Relaxed point defects in Ba2Si5N8 (Pmn21)

Each is one defect in a periodic cell, named by the atoms that it adds and removes. Nearby atoms may have rearranged, and its site needn't be the most stable one. Unless it was free, the lattice is the bulk crystal's, which may come from another functional.

One interstitial Be atom (Ba16BeN64Si40, charge +2), loosely relaxed in r2SCAN:
121
Lattice="0 6.9675 -9.3863 0 6.9675 9.3863 11.567 6.9675 0" pbc="T T T"
N 5.769 11.046 -8.501
Si 7.211 11.612 -7.639
Si 2.876 7.3 -7.459
N 10.038 13.281 -7.524
N 4.342 10.843 -6.021
N 10.118 10.825 -6.008
N 7.197 10.855 -6.015
Ba 5.798 8 -5.93
N 2.875 8.279 -5.914
Ba 11.521 14.961 -5.924
Si 8.653 9.9 -5.576
Si 2.875 9.967 -5.6
Si 11.535 11.12 -4.981
Si 5.785 11.198 -4.989
Ba 2.873 5.692 -4.748
Ba 8.669 13.103 -4.699
N 0.016 5.722 -4.425
N 5.76 12.747 -4.397
Be 2.875 8.135 -4.027
N 2.874 9.888 -3.781
N 8.658 9.887 -3.789
N 11.557 9.921 -3.722
N 5.792 10.007 -3.721
N 11.524 16.975 -3.72
N 1.47 7.715 -3.135
N 4.28 7.715 -3.136
Si 0.058 6.615 -2.982
Si 5.692 6.615 -2.981
Si 10.102 9.325 -2.925
Si 1.365 9.432 -2.911
Si 4.385 9.432 -2.912
Si 7.222 9.35 -2.923
Si 5.777 13.584 -2.901
Si 10.094 16.318 -2.921
N 7.023 7.678 -2.827
N 7.158 14.609 -2.827
N 10.294 14.645 -2.827
N 0.105 5.616 -1.576
N 5.646 5.615 -1.576
N 5.775 12.558 -1.516
N 11.543 19.529 -1.517
N 1.465 3.098 -1.294
N 1.429 10.082 -1.301
N 4.32 10.081 -1.302
N 7.252 10.098 -1.307
N 10.1 10.122 -1.321
Ba 8.682 12.94 -1.263
N 7.219 17.09 -1.322
N 10.067 17.066 -1.305
Ba 2.878 5.96 -1.222
Ba 2.881 12.994 -1.172
Si 0.012 4.073 -0.899
Si 5.797 11.033 -0.862
Si 11.521 18.004 -0.861
Si 2.875 9.755 -0.272
Si 8.68 9.774 -0.275
Si 8.638 16.741 -0.276
Si 2.875 2.782 -0.231
Ba 5.808 7.812 0
Ba 11.544 7.822 0.014
Ba 5.774 14.791 0.016
Ba 11.505 14.778 0.001
N 2.873 8.196 0.282
N 8.688 8.211 0.295
N 8.63 15.178 0.296
N 2.873 15.214 0.504
N 5.772 11.026 0.91
N 11.547 11.045 0.885
N 11.546 17.995 0.911
N 2.874 4.039 0.966
N 2.875 10.985 0.957
N 8.66 10.998 0.961
N 8.659 17.965 0.96
Si 1.416 4.647 1.74
Si 4.333 4.647 1.739
Si 10.106 11.614 1.749
N 1.488 6.317 1.812
N 4.261 6.317 1.812
N 7.29 6.325 1.829
Si 2.875 7.315 1.752
Si 8.672 7.347 1.773
Si 1.417 11.565 1.774
Si 4.334 11.565 1.773
Si 7.214 11.602 1.767
N 10.028 13.295 1.828
Si 8.645 14.315 1.775
Si 10.104 18.572 1.768
N 7.28 13.279 1.864
N 1.507 13.242 1.964
N 4.244 13.241 1.963
N 2.876 8.289 3.16
N 8.671 8.364 3.164
N 8.651 15.333 3.165
N 1.406 3.874 3.365
Ba 5.782 7.982 3.432
N 1.401 10.74 3.366
N 4.351 10.742 3.366
N 7.201 10.825 3.38
N 10.122 10.855 3.372
Ba 11.536 14.947 3.434
Si 2.876 9.798 3.799
Si 8.666 9.899 3.81
Si 5.784 11.12 4.406
Si 11.532 11.2 4.399
Ba 2.876 6.173 4.723
Ba 8.649 13.107 4.683
N 5.735 12.69 4.962
N 11.559 12.749 4.99
N 2.877 9.854 5.587
N 8.659 9.887 5.596
N 5.764 9.92 5.665
Si 1.434 9.307 6.471
Si 4.319 9.306 6.472
Si 7.218 9.323 6.462
Si 11.542 13.587 6.485
N 1.358 7.633 6.587
N 4.395 7.632 6.584
N 10.16 14.612 6.56
N 4.284 10.065 8.092
Ba 8.633 12.936 8.125
Si 5.739 11.038 8.487

One interstitial Be atom (Ba16BeN64Si40), loosely relaxed in r2SCAN:
121
Lattice="0 6.9675 -9.3863 0 6.9675 9.3863 11.567 6.9675 0" pbc="T T T"
N 5.746 11 -8.46
Si 7.197 11.568 -7.621
N 10.036 13.279 -7.56
N 3.009 8.267 -6.181
Ba -0.001 7.996 -5.981
N 4.372 10.793 -5.986
N 7.201 10.824 -5.994
N 10.139 10.87 -5.99
Ba 5.83 7.95 -5.928
Si 8.658 9.916 -5.56
Si 2.966 9.797 -5.529
Si 5.78 11.133 -4.951
Si 0.001 4.268 -4.947
Ba 2.91 6.13 -4.659
Ba 8.659 13.102 -4.668
N 0.001 5.815 -4.396
N 5.786 12.691 -4.37
N 2.926 9.846 -3.751
N 8.662 9.908 -3.786
N 0 3.012 -3.726
N 5.782 9.906 -3.705
N 0.001 9.977 -3.738
Si 10.104 9.316 -2.955
Si 0 6.631 -2.899
Si 5.804 6.583 -2.892
Si 1.443 9.334 -2.934
Si 4.345 9.281 -2.885
Si 7.238 9.307 -2.911
Si 5.765 13.551 -2.892
Si 10.125 16.302 -2.935
N 4.427 7.602 -2.786
N 7.174 7.623 -2.837
N 1.375 7.65 -2.804
N 7.141 14.57 -2.787
N 10.193 14.618 -2.804
N 0 12.513 -1.7
N 0 5.555 -1.543
N 5.822 5.557 -1.508
N 5.746 12.524 -1.509
N 1.481 3.078 -1.347
N 4.323 10.036 -1.263
N 10.088 10.045 -1.347
N 1.469 10.083 -1.302
N 7.254 10.072 -1.295
N 7.246 17.004 -1.264
N 10.101 17.052 -1.303
Ba 2.889 5.919 -1.233
Ba 2.88 12.919 -1.248
Ba 8.679 12.89 -1.229
Si 0.001 3.994 -0.929
Si 0.002 11.024 -0.926
Si 5.786 10.991 -0.852
Si 2.877 2.788 -0.254
Si 2.874 9.726 -0.254
Si 8.692 9.755 -0.254
Si 8.695 16.695 -0.256
Ba 0.002 0.807 -0.073
Ba -0.001 7.8 -0.054
Ba 5.768 7.79 0.014
Ba 5.804 14.756 0.011
N 2.805 8.162 0.336
N 8.67 8.191 0.317
N 8.762 15.131 0.335
N 2.897 15.158 0.317
N 0.001 3.888 0.807
N 5.822 11 0.927
N 0.001 11.051 0.884
N 2.828 4.019 0.981
N 2.902 10.954 0.985
N 8.741 10.988 0.98
N 8.667 17.923 0.985
Si 4.283 4.595 1.781
N 7.269 6.275 1.816
Si 2.831 7.325 1.83
Si 8.638 7.31 1.781
Si 1.453 11.606 1.757
Si 4.372 11.569 1.766
Si 7.286 11.561 1.781
N 4.3 13.243 1.815
N 1.533 13.279 1.83
Si 2.931 14.277 1.781
Si 8.736 14.294 1.828
Si 10.116 18.574 1.756
Si 1.281 4.519 1.878
N 4.192 6.282 1.882
Si 10.288 11.489 1.877
N 7.378 13.248 1.884
N 1.435 6.284 2.031
N 10.133 13.253 2.029
Be 0.003 5.937 2.901
N 8.564 8.268 3.204
N 2.86 8.378 3.188
N 8.71 15.346 3.187
N 1.513 3.657 3.418
Ba 0 8.429 3.379
N 10.056 10.629 3.418
N 4.367 10.824 3.392
N 7.196 10.792 3.4
N 1.429 10.87 3.397
Ba 5.746 7.952 3.454
Si 2.911 9.916 3.826
Si 8.604 9.799 3.857
Si 0.001 4.147 4.226
Si 5.789 11.133 4.435
N 0.002 5.808 4.736
Ba 2.895 6.07 4.681
Ba 8.672 13.037 4.68
N 5.784 12.691 5.016
N 8.642 9.846 5.635
N 2.906 9.907 5.6
N 5.786 9.906 5.681
Si 0.002 6.616 6.32
N 1.374 7.635 6.444
Si 1.463 9.316 6.431
N 10.196 14.601 6.442
N 4.395 7.623 6.547
Si 4.33 9.307 6.474
Si 7.224 9.282 6.501
N 4.315 10.071 8.091
Ba 8.689 12.919 8.135
Si 5.782 10.991 8.534

One interstitial Be atom (Ba16BeN64Si40, charge +1, atomic moments summing to 0.5 μB), loosely relaxed in r2SCAN:
121
Lattice="0 6.9675 -9.3863 0 6.9675 9.3863 11.567 6.9675 0" pbc="T T T"
N 5.758 11.005 -8.461
Si 7.206 11.57 -7.615
N 10.042 13.278 -7.567
N 2.966 8.296 -6.2
Ba 0.001 7.98 -5.987
N 4.361 10.799 -5.987
N 7.199 10.816 -5.992
N 10.141 10.871 -5.986
Ba 5.814 7.964 -5.933
Si 8.659 9.914 -5.555
Si 2.938 9.82 -5.537
Si 0.001 4.275 -4.941
Si 5.778 11.136 -4.95
Ba 2.91 6.141 -4.68
Ba 8.66 13.108 -4.681
N 0.002 5.82 -4.392
N 5.783 12.697 -4.376
N 2.911 9.854 -3.759
N 8.663 9.909 -3.78
N 0.001 3.015 -3.723
N 5.777 9.911 -3.706
N 0.001 9.953 -3.708
Si 10.107 9.317 -2.952
Si 0.001 6.626 -2.892
Si 5.801 6.586 -2.897
Si 1.454 9.318 -2.914
Si 4.34 9.284 -2.892
Si 7.233 9.308 -2.916
Si 5.768 13.554 -2.897
Si 10.114 16.285 -2.914
N 1.378 7.641 -2.793
N 4.422 7.605 -2.8
N 7.171 7.625 -2.839
N 7.147 14.573 -2.8
N 10.191 14.608 -2.793
N 0 12.5 -1.716
N 0 5.554 -1.534
N 5.82 5.554 -1.516
N 5.748 12.522 -1.516
N 1.474 3.075 -1.331
Ba 2.9 5.925 -1.25
N 4.315 10.031 -1.265
N 10.096 10.042 -1.331
N 1.467 10.075 -1.296
N 7.249 10.071 -1.299
Ba 2.881 12.91 -1.252
Ba 8.668 12.892 -1.251
N 7.253 16.998 -1.265
N 10.102 17.042 -1.296
Si 0.001 4.003 -0.912
Si 0.001 11.019 -0.923
Si 5.779 10.989 -0.856
Si 2.89 2.77 -0.273
Si 8.679 9.738 -0.273
Si 2.872 9.72 -0.246
Si 8.697 16.688 -0.247
Ba 0.002 0.784 -0.085
Ba 0.001 7.795 -0.061
Ba 5.766 7.78 0.007
Ba 5.803 14.748 0.006
N 2.79 8.153 0.344
N 8.662 8.182 0.307
N 2.906 15.149 0.308
N 8.778 15.121 0.343
N 0.001 3.943 0.857
N 0.001 11.047 0.884
N 5.811 11.005 0.925
N 2.858 4.006 0.969
N 2.9 10.952 0.989
N 8.71 10.974 0.969
N 8.669 17.92 0.989
Si 1.383 4.507 1.816
Si 4.31 4.598 1.783
N 7.277 6.278 1.842
Si 2.828 7.32 1.835
Si 8.647 7.312 1.777
Si 10.186 11.475 1.816
Si 1.451 11.605 1.757
Si 4.362 11.57 1.771
Si 7.259 11.566 1.783
N 4.292 13.246 1.841
N 1.528 13.278 1.821
Si 2.922 14.28 1.778
Si 8.742 14.288 1.835
Si 10.118 18.573 1.756
N 4.185 6.28 1.882
N 7.384 13.247 1.883
N 1.426 6.247 2.047
N 10.143 13.215 2.047
Be 0.002 5.973 2.93
N 8.604 8.297 3.186
N 2.844 8.373 3.191
N 8.726 15.34 3.191
N 1.462 3.704 3.401
Ba 0.001 8.457 3.373
N 10.106 10.671 3.401
N 4.37 10.816 3.394
N 7.208 10.799 3.399
N 1.428 10.871 3.401
Ba 5.754 7.964 3.453
Si 8.631 9.821 3.849
Si 2.91 9.914 3.831
Si 0.001 4.108 4.338
Si 5.791 11.136 4.437
N 0.001 5.788 4.727
Ba 2.913 6.093 4.693
Ba 8.658 13.059 4.694
N 5.786 12.697 5.01
N 2.906 9.91 5.606
N 8.658 9.854 5.627
N 5.792 9.911 5.68
Si 0.001 6.617 6.319
N 1.371 7.634 6.439
Si 1.461 9.317 6.434
N 10.197 14.601 6.438
N 4.398 7.625 6.546
Si 4.336 9.308 6.47
Si 7.229 9.284 6.494
N 4.32 10.071 8.087
Ba 8.688 12.909 8.133
Si 5.79 10.989 8.53
